Relaxed structures from a DFT study of As on Ga's site at the As core of the 90° Shockley partial in GaAs (F-43m)

They can include metastable forms and reference structures, such as a clean host or a free molecule. Learned potentials proposed many of the starting structures, and made any amorphous part.

The host after the guest has left (288 As and 288 Ga atoms), relaxed in r2SCAN:
576
Lattice="19.6274 -19.6999 0.0151 21.968 19.6999 -0.0305 0 0 16.0337" pbc="T T T"
As 20.43 -16.832 0.037
Ga 22.722 -16.011 0.023
As 22.616 -13.557 0.009
As 15.69 -13.516 0.032
Ga 18.01 -12.704 0.023
As 10.984 -10.244 0.033
As 17.971 -10.245 0.01
Ga 13.319 -9.406 0.006
Ga 8.594 -6.117 0.026
As 8.501 -3.662 0.026
Ga 3.802 -2.872 0.032
Ga 37.773 3.726 0.024
As 30.624 6.076 0.048
As 16.713 6.189 -0.013
Ga 25.921 6.97 -0.014
Ga 32.954 6.969 0.023
As 19.018 9.447 -0.004
As 25.951 9.431 -0.004
Ga 14.421 10.211 0.007
Ga 21.316 10.269 -0.009
Ga 28.278 10.253 0.015
As 14.383 12.655 0.047
As 21.27 12.724 0.003
As 28.246 12.718 0.004
Ga 16.65 13.52 0.023
Ga 23.576 13.541 0
As 23.462 15.996 0.003
Ga 18.803 16.827 0.03
As 36.163 -3.72 0.069
As 3.443 -0.422 0.094
As 38.094 -0.415 0.058
Ga 1.101 0.41 0.051
Ga 7.909 0.391 0.063
Ga 35.751 0.437 0.1
As 35.452 2.889 0.055
Ga 30.639 3.578 0.088
Ga 31.646 -3.066 0.179
Ga 13.892 0.616 0.255
As 31.223 -0.654 0.595
Ga 11.649 0.605 1.295
As 28.904 -0.66 1.608
Ga 12.178 -6.046 1.946
As 26.114 -3.766 1.935
As 12.241 -3.566 1.851
Ga 28.42 -3.068 1.889
Ga 24.348 0.426 1.882
As 10.977 2.926 1.887
As 24.658 2.872 1.948
Ga 27.037 3.656 1.94
Ga 8.707 6.995 1.933
Ga 19.291 -15.985 2.042
As 19.175 -13.532 2.026
As 26.048 -13.518 1.982
Ga 14.52 -12.69 2.041
Ga 21.479 -12.722 2.013
As 21.434 -10.268 2.001
As 28.305 -10.274 1.967
As 14.489 -10.222 2.021
Ga 23.734 -9.453 1.992
Ga 30.618 -9.527 1.983
Ga 9.821 -9.384 2.041
Ga 16.82 -9.409 2.018
As 30.602 -7.103 1.98
As 23.75 -7.002 1.978
As 9.828 -6.894 2.025
As 16.849 -6.946 2.014
Ga 26.053 -6.221 1.962
Ga 19.184 -6.142 1.998
As 5.018 -3.675 2.043
As 19.311 -3.683 1.995
Ga 21.647 -2.853 1.969
Ga 14.685 -2.807 1.968
As 15.215 -0.398 2.045
As 21.991 -0.406 1.952
Ga 17.506 0.415 2.008
Ga 39.272 0.44 2.022
As 4.239 2.864 2.013
As 17.724 2.872 1.982
Ga 6.495 3.742 1.963
Ga 20.026 3.704 1.977
Ga 13.219 3.816 1.954
As 27.105 6.128 1.978
As 13.274 6.234 1.983
As 20.13 6.16 1.984
As 34.161 6.164 2.028
Ga 29.455 6.933 2.042
Ga 15.575 6.99 1.991
Ga 22.439 6.99 1.983
As 15.576 9.428 2.006
As 22.471 9.447 1.996
As 29.471 9.423 2.019
Ga 17.862 10.255 1.999
Ga 24.787 10.268 1.999
As 17.816 12.705 2.013
As 24.756 12.729 2.006
Ga 20.104 13.535 2.009
Ga 27.075 13.565 2.011
As 19.986 15.989 2.015
Ga 22.271 16.817 2.006
As 21.955 19.274 2.013
As 16.987 -16.804 2.055
Ga 32.872 -6.261 2.076
Ga 35.03 -2.889 2.086
Ga 7.34 -2.797 2.073
Ga 4.644 0.416 2.082
As 31.933 2.802 2.125
Ga 34.263 3.702 2.068
As 32.808 -3.817 2.163
As 34.669 -0.432 2.157
As 7.028 -0.344 2.208
Ga 32.305 0.378 2.493
As 11.756 -0.361 3.627
Ga 27.899 0.39 3.735
As 25.517 -0.427 3.842
As 29.462 -3.923 3.926
Ga 25.098 -2.868 3.943
Ga 11.19 -2.749 3.912
As 28.248 2.822 3.933
As 14.292 2.868 3.94
Ga 9.863 3.79 3.918
As 9.851 6.222 3.929
As 20.441 -16.824 4.047
Ga 22.734 -16.001 4.036
As 15.708 -13.511 4.042
As 22.623 -13.549 4.018
Ga 18.025 -12.699 4.032
Ga 24.914 -12.731 4.002
As 24.867 -10.284 3.993
As 10.99 -10.243 4.043
As 17.985 -10.242 4.017
Ga 27.162 -9.49 3.975
Ga 13.314 -9.371 4.018
Ga 20.302 -9.431 4.007
As 27.158 -7.055 3.971
As 20.335 -6.974 3.995
As 13.327 -6.886 3.988
Ga 29.465 -6.339 3.977
Ga 15.684 -6.1 4.016
Ga 22.648 -6.149 3.982
Ga 8.67 -6 4.036
As 22.778 -3.69 3.964
As 36.215 -3.737 4.048
As 15.781 -3.636 4.018
As 8.695 -3.493 4.04
Ga 3.775 -2.882 4.037
Ga 18.164 -2.842 3.996
As 3.439 -0.426 4.037
As 18.534 -0.399 4.05
As 38.214 -0.41 4.042
Ga 1.122 0.42 4.029
Ga 14.057 0.395 4.032
Ga 20.883 0.426 3.984
Ga 35.912 0.458 4.037
As 21.167 2.878 3.973
As 7.578 2.989 3.992
Ga 16.585 3.688 3.98
Ga 23.502 3.706 3.954
Ga 37.795 3.736 4.035
As 16.683 6.144 3.991
As 23.603 6.166 3.978
Ga 12.141 7.007 3.987
Ga 18.98 6.971 3.987
Ga 25.937 6.98 3.978
Ga 32.965 6.97 4.033
As 12.132 9.433 3.99
As 19.005 9.425 3.998
As 25.973 9.451 3.996
Ga 14.432 10.213 4.014
Ga 21.304 10.256 4
Ga 28.305 10.297 4.012
As 14.407 12.649 4.045
As 21.261 12.711 4.011
As 28.304 12.782 4.009
Ga 16.676 13.509 4.022
Ga 23.565 13.532 4.009
As 23.444 15.986 4.012
Ga 18.847 16.826 4.025
As 35.484 2.895 4.064
Ga 30.681 3.567 4.099
As 30.639 6.069 4.056
Ga 31.68 -3.06 4.201
Ga 8.064 0.599 4.295
As 31.325 -0.648 4.695
Ga 10.306 0.59 5.327
As 28.975 -0.608 5.659
Ga 28.462 -3.009 5.913
As 22.046 -0.414 5.948
Ga 24.393 0.427 5.879
As 10.946 2.913 5.899
As 24.66 2.875 5.948
Ga 27.026 3.669 5.929
Ga 8.712 6.992 5.949
As 19.177 -13.532 6.04
As 26.047 -13.513 6.02
Ga 14.524 -12.689 6.041
Ga 21.483 -12.719 6.026
As 21.441 -10.262 6.013
As 28.31 -10.269 5.98
As 14.492 -10.223 6.018
Ga 30.61 -9.49 6.005
Ga 9.82 -9.385 6.042
Ga 16.824 -9.415 6.018
Ga 23.742 -9.441 5.995
As 30.606 -7.058 6.004
As 16.859 -6.956 6.004
As 23.764 -6.988 5.987
As 9.826 -6.896 6.038
Ga 26.07 -6.196 5.974
Ga 19.192 -6.145 5.997
Ga 12.174 -6.045 6.011
As 4.989 -3.704 6.035
As 19.326 -3.69 5.982
As 26.154 -3.742 5.957
As 12.227 -3.56 6.005
Ga 21.663 -2.857 5.965
Ga 7.297 -2.815 6.026
Ga 14.64 -2.777 6.044
As 34.878 -0.453 6.023
Ga 17.331 0.425 6.045
Ga 39.326 0.437 6.041
As 4.234 2.871 6.03
As 17.703 2.871 5.988
Ga 6.501 3.746 6.022
Ga 13.237 3.706 5.955
Ga 20.02 3.695 5.973
As 27.102 6.138 5.976
As 13.262 6.155 5.973
As 20.125 6.155 5.989
As 34.171 6.163 6.037
Ga 15.555 6.965 5.995
Ga 22.438 6.979 5.983
Ga 29.445 6.954 6.026
As 15.569 9.41 6.014
As 22.466 9.437 6.002
As 29.465 9.437 6.018
Ga 17.862 10.235 6.004
Ga 24.783 10.253 6.001
As 17.825 12.683 6.016
As 24.744 12.713 6.011
Ga 20.109 13.531 6.02
Ga 27.061 13.542 6.008
As 19.997 15.986 6.03
Ga 22.283 16.821 6.026
As 22.021 19.286 6.034
As 16.987 -16.811 6.075
Ga 19.292 -15.988 6.058
Ga 32.901 -6.288 6.076
As 32.875 -3.856 6.145
Ga 35.09 -2.923 6.052
As 6.742 -0.406 6.105
Ga 4.46 0.407 6.079
Ga 34.273 3.701 6.077
As 14.938 -0.329 6.18
As 31.955 2.797 6.153
Ga 32.627 0.413 6.46
As 10.193 -0.393 7.639
Ga 27.909 0.416 7.791
Ga 10.809 -2.777 7.915
As 25.519 -0.424 7.861
Ga 20.886 0.425 7.936
As 28.207 2.851 7.933
Ga 9.877 3.761 7.917
As 9.845 6.195 7.947
Ga 22.73 -16 8.048
As 22.629 -13.542 8.03
Ga 18.01 -12.706 8.043
Ga 24.911 -12.686 8.012
As 10.984 -10.246 8.049
As 17.974 -10.246 8.028
As 24.88 -10.241 8.002
Ga 13.317 -9.409 8.024
Ga 20.293 -9.432 8.016
Ga 27.183 -9.446 7.982
As 20.325 -6.973 8.006
As 27.2 -6.996 7.982
As 13.355 -6.937 7.992
Ga 22.642 -6.152 7.991
Ga 29.503 -6.21 7.996
Ga 8.59 -6.116 8.043
Ga 15.704 -6.135 8.01
As 36.217 -3.786 8.045
As 8.496 -3.661 8.044
As 15.834 -3.68 7.996
As 22.768 -3.69 7.974
As 29.563 -3.75 7.97
Ga 18.193 -2.862 7.987
Ga 25.09 -2.864 7.952
As 18.557 -0.419 7.977
As 38.239 -0.431 8.05
Ga 35.944 0.392 8.016
As 7.633 2.871 8.002
As 21.159 2.875 7.973
As 14.368 2.995 7.99
Ga 23.495 3.7 7.957
Ga 16.647 3.757 7.993
As 30.614 6.103 8.038
As 16.712 6.194 8.002
As 23.593 6.156 7.985
Ga 12.142 6.97 7.972
Ga 19.004 7.001 7.998
Ga 25.926 6.96 7.987
Ga 32.949 6.965 8.032
As 12.135 9.4 7.977
As 19.016 9.45 8.015
As 25.951 9.424 8.006
Ga 14.429 10.201 8.025
Ga 21.316 10.267 8.01
Ga 28.276 10.251 8.023
As 21.269 12.722 8.027
As 28.243 12.717 8.018
Ga 16.68 13.473 8.023
Ga 23.575 13.539 8.022
As 23.459 15.994 8.033
Ga 18.842 16.802 8.041
As 20.44 -16.827 8.067
As 15.689 -13.524 8.052
Ga 3.8 -2.874 8.059
As 3.451 -0.422 8.133
Ga 1.116 0.414 8.107
Ga 7.903 0.391 8.085
As 35.461 2.833 8.076
Ga 30.608 3.618 8.074
Ga 37.77 3.718 8.054
As 14.401 12.638 8.069
Ga 31.872 -3.027 8.203
Ga 13.891 0.614 8.268
As 32.442 -0.644 8.728
Ga 11.649 0.604 9.309
As 12.241 -3.568 9.866
As 34.684 -0.609 9.869
As 28.765 -0.485 9.859
As 21.968 -0.41 9.95
Ga 24.319 0.426 9.873
As 10.979 2.924 9.902
Ga 8.706 6.996 9.947
As 19.171 -13.537 10.045
As 26.049 -13.517 9.999
Ga 21.477 -12.721 10.031
As 14.466 -10.259 10.036
As 21.437 -10.265 10.017
As 28.304 -10.272 9.982
Ga 30.613 -9.527 9.989
Ga 16.801 -9.432 10.032
Ga 23.739 -9.442 10.007
As 30.599 -7.101 9.985
As 16.838 -6.963 10.028
As 23.762 -6.988 9.994
As 9.827 -6.896 10.041
Ga 19.173 -6.152 10.009
Ga 26.065 -6.186 9.98
Ga 12.177 -6.048 9.962
As 19.301 -3.691 10.004
As 26.153 -3.727 9.962
Ga 21.636 -2.858 9.972
Ga 28.455 -2.946 9.961
Ga 14.685 -2.807 9.98
Ga 17.513 0.414 10.01
As 4.244 2.864 10.034
As 17.728 2.873 9.993
As 24.643 2.869 9.959
Ga 6.497 3.743 9.982
Ga 20.032 3.703 9.987
Ga 27.015 3.662 9.966
Ga 13.221 3.812 9.967
As 27.096 6.131 9.993
As 34.104 6.075 10.034
As 13.278 6.228 9.995
As 20.132 6.16 10
Ga 29.442 6.942 10.046
Ga 15.577 6.988 10.01
Ga 22.444 6.984 9.996
As 15.577 9.424 10.031
As 22.47 9.443 10.014
As 29.465 9.428 10.03
Ga 17.863 10.253 10.025
Ga 24.789 10.261 10.014
As 17.812 12.702 10.048
As 24.755 12.723 10.027
Ga 20.1 13.53 10.037
Ga 27.075 13.558 10.031
Ga 22.263 16.815 10.04
As 16.981 -16.818 10.083
Ga 19.288 -15.99 10.068
Ga 14.474 -12.742 10.053
Ga 9.818 -9.386 10.055
Ga 32.881 -6.319 10.113
As 5.017 -3.68 10.067
Ga 35.091 -3.028 10.065
Ga 7.338 -2.799 10.094
As 15.221 -0.399 10.054
Ga 4.645 0.415 10.115
Ga 39.23 0.425 10.092
As 31.703 2.773 10.136
Ga 34.156 3.574 10.06
As 19.977 15.983 10.055
As 21.929 19.271 10.064
As 32.845 -3.892 10.228
As 7.028 -0.347 10.233
Ga 30.994 0.403 10.377
As 11.763 -0.362 11.642
Ga 27.603 0.388 11.807
As 29.437 -3.957 11.943
Ga 11.193 -2.75 11.928
As 25.311 -0.432 11.918
Ga 9.865 3.787 11.932
As 9.851 6.217 11.941
As 22.618 -13.554 12.034
Ga 17.995 -12.725 12.045
Ga 24.909 -12.737 12.018
As 17.965 -10.265 12.032
As 24.859 -10.291 12.008
Ga 27.154 -9.501 11.99
Ga 13.304 -9.385 12.03
Ga 20.284 -9.448 12.02
As 27.142 -7.068 11.984
As 20.316 -6.99 12.008
As 13.321 -6.897 12.002
Ga 29.451 -6.371 11.983
Ga 22.626 -6.164 11.993
Ga 15.678 -6.107 12.03
As 22.737 -3.707 11.976
As 15.776 -3.641 12.031
Ga 25.045 -2.888 11.953
Ga 18.157 -2.847 12.007
As 37.985 -0.429 12.039
Ga 14.066 0.394 12.046
Ga 20.865 0.424 11.991
As 28.141 2.807 11.995
As 14.296 2.867 11.956
As 21.163 2.874 11.989
As 7.582 2.986 12.008
Ga 16.59 3.684 11.995
Ga 23.497 3.703 11.976
Ga 37.744 3.692 12.041
As 16.686 6.14 12.01
As 23.603 6.163 11.997
Ga 32.942 6.947 12.04
Ga 12.143 6.996 11.996
Ga 18.983 6.97 12.008
Ga 25.936 6.978 12.002
As 12.131 9.419 11.993
As 19.003 9.427 12.025
As 25.973 9.448 12.015
Ga 14.43 10.198 12.044
Ga 21.304 10.253 12.021
Ga 28.305 10.29 12.033
As 21.257 12.71 12.038
As 28.306 12.776 12.028
Ga 23.562 13.528 12.03
As 23.439 15.983 12.04
As 20.442 -16.83 12.067
Ga 22.734 -16.005 12.054
As 15.669 -13.548 12.056
As 10.981 -10.26 12.053
Ga 8.672 -6.003 12.052
As 36.179 -3.741 12.119
As 8.698 -3.496 12.056
Ga 3.772 -2.884 12.06
As 3.423 -0.43 12.065
As 18.521 -0.403 12.059
Ga 1.098 0.411 12.07
Ga 35.561 0.394 12.089
As 35.397 2.851 12.066
Ga 30.549 3.614 12.12
As 30.596 6.096 12.081
As 14.398 12.63 12.094
Ga 16.658 13.504 12.062
Ga 18.806 16.825 12.056
Ga 31.636 -3.067 12.204
Ga 8.074 0.596 12.312
As 31.065 -0.662 12.641
Ga 10.316 0.591 13.342
As 28.777 -0.693 13.64
Ga 28.375 -3.101 13.919
Ga 24.273 0.439 13.942
As 10.949 2.914 13.915
As 26.044 -13.522 14.034
Ga 21.467 -12.734 14.038
As 21.422 -10.279 14.026
As 28.303 -10.287 13.992
As 14.482 -10.234 14.032
Ga 23.722 -9.464 14.009
Ga 30.61 -9.528 14.009
Ga 16.814 -9.425 14.034
As 30.591 -7.108 14.002
As 16.849 -6.965 14.019
As 23.732 -7.014 14
Ga 19.181 -6.155 14.012
Ga 26.034 -6.237 13.986
Ga 12.174 -6.048 14.026
As 26.077 -3.789 13.963
As 4.995 -3.707 14.05
As 19.305 -3.698 13.999
As 12.229 -3.562 14.021
Ga 21.636 -2.868 13.985
Ga 7.303 -2.817 14.041
As 21.967 -0.42 13.987
As 4.237 2.866 14.044
As 17.704 2.868 14.007
As 24.63 2.878 13.989
Ga 6.502 3.74 14.036
Ga 13.24 3.706 13.971
Ga 20.021 3.69 13.994
Ga 26.996 3.682 13.989
As 27.089 6.145 14.016
As 13.262 6.155 13.989
As 20.127 6.151 14.008
As 34.147 6.152 14.05
Ga 8.709 6.978 13.962
Ga 15.557 6.959 14.016
Ga 22.439 6.976 14.003
As 15.57 9.403 14.041
As 22.468 9.434 14.02
As 29.464 9.435 14.048
Ga 17.856 10.245 14.032
Ga 24.785 10.252 14.02
As 24.747 12.711 14.028
Ga 20.095 13.54 14.042
Ga 27.064 13.539 14.025
Ga 22.261 16.826 14.043
As 21.92 19.283 14.04
As 16.959 -16.821 14.077
Ga 19.274 -16.002 14.064
As 19.159 -13.546 14.051
Ga 14.506 -12.702 14.058
Ga 9.819 -9.391 14.057
As 9.827 -6.901 14.053
Ga 32.859 -6.272 14.1
Ga 34.999 -2.904 14.115
Ga 14.642 -2.778 14.061
As 6.75 -0.408 14.118
Ga 4.469 0.404 14.09
Ga 17.332 0.422 14.065
Ga 39.17 0.416 14.05
As 31.881 2.828 14.136
Ga 34.223 3.688 14.09
Ga 29.436 6.953 14.074
As 17.81 12.699 14.057
As 19.971 16 14.057
As 32.785 -3.828 14.188
As 34.557 -0.454 14.191
As 14.939 -0.33 14.199
Ga 32.204 0.407 14.479
As 10.199 -0.392 15.653
Ga 27.828 0.374 15.746
As 29.439 -3.953 15.941
Ga 10.813 -2.777 15.931
As 25.456 -0.432 15.877
Ga 9.878 3.761 15.934
Ga 24.897 -12.71 16.026
As 24.854 -10.274 16.016
Ga 27.155 -9.501 15.996
Ga 20.29 -9.436 16.032
As 27.144 -7.069 15.992
As 20.317 -6.978 16.023
As 13.355 -6.936 16.009
Ga 29.451 -6.363 16.001
Ga 22.631 -6.162 16.008
Ga 15.705 -6.134 16.028
As 15.832 -3.679 16.016
As 22.743 -3.7 15.993
Ga 18.191 -2.864 16.013
Ga 25.056 -2.878 15.963
As 18.542 -0.421 16.012
Ga 20.863 0.425 15.987
As 28.219 2.807 15.96
As 7.635 2.871 16.018
As 21.151 2.874 16.003
As 14.367 2.997 16.009
Ga 23.483 3.707 15.994
Ga 16.647 3.753 16.013
As 9.844 6.194 15.964
As 23.589 6.161 16.012
Ga 12.142 6.969 15.991
Ga 19.004 6.998 16.014
As 12.131 9.399 15.998
